Relaxed structures: CsCaH3

One point defect at a time was put into strained CsCaH3: H vacancy; Ca vacancy; Cs vacancy. The perfect cell has 45 atoms. Its lattice was held, and the atoms relaxed.

A neutral Cs vacancy in CsCaH3 (R-3m), under -1% of biaxial strain in the (111) plane (on the ordered crystal's own axes), 45-atom cell, spin-polarized, relaxed in LDA:
{"group": "R-3", "cell": {"a": 10.836, "c": 23.341}, "sites": [["Ca", "3b", 0, 0, 0.5], ["Ca", "6c", 0, 0, 0.165], ["Ca", "18f", 0.0005, 0.6716, 0.9451], ["Cs", "6c", 0, 0, 0.3329], ["Cs", "18f", 0.0004, 0.6678, 0.1102], ["H", "9e", 0, 0.5, 0], ["H", "18f", 0, 0.8243, 0.8827], ["H", "18f", 0.0011, 0.834, 0.2225], ["H", "18f", 0.0012, 0.1682, 0.4444], ["H", "18f", 0.0153, 0.5084, 0.3336]]}
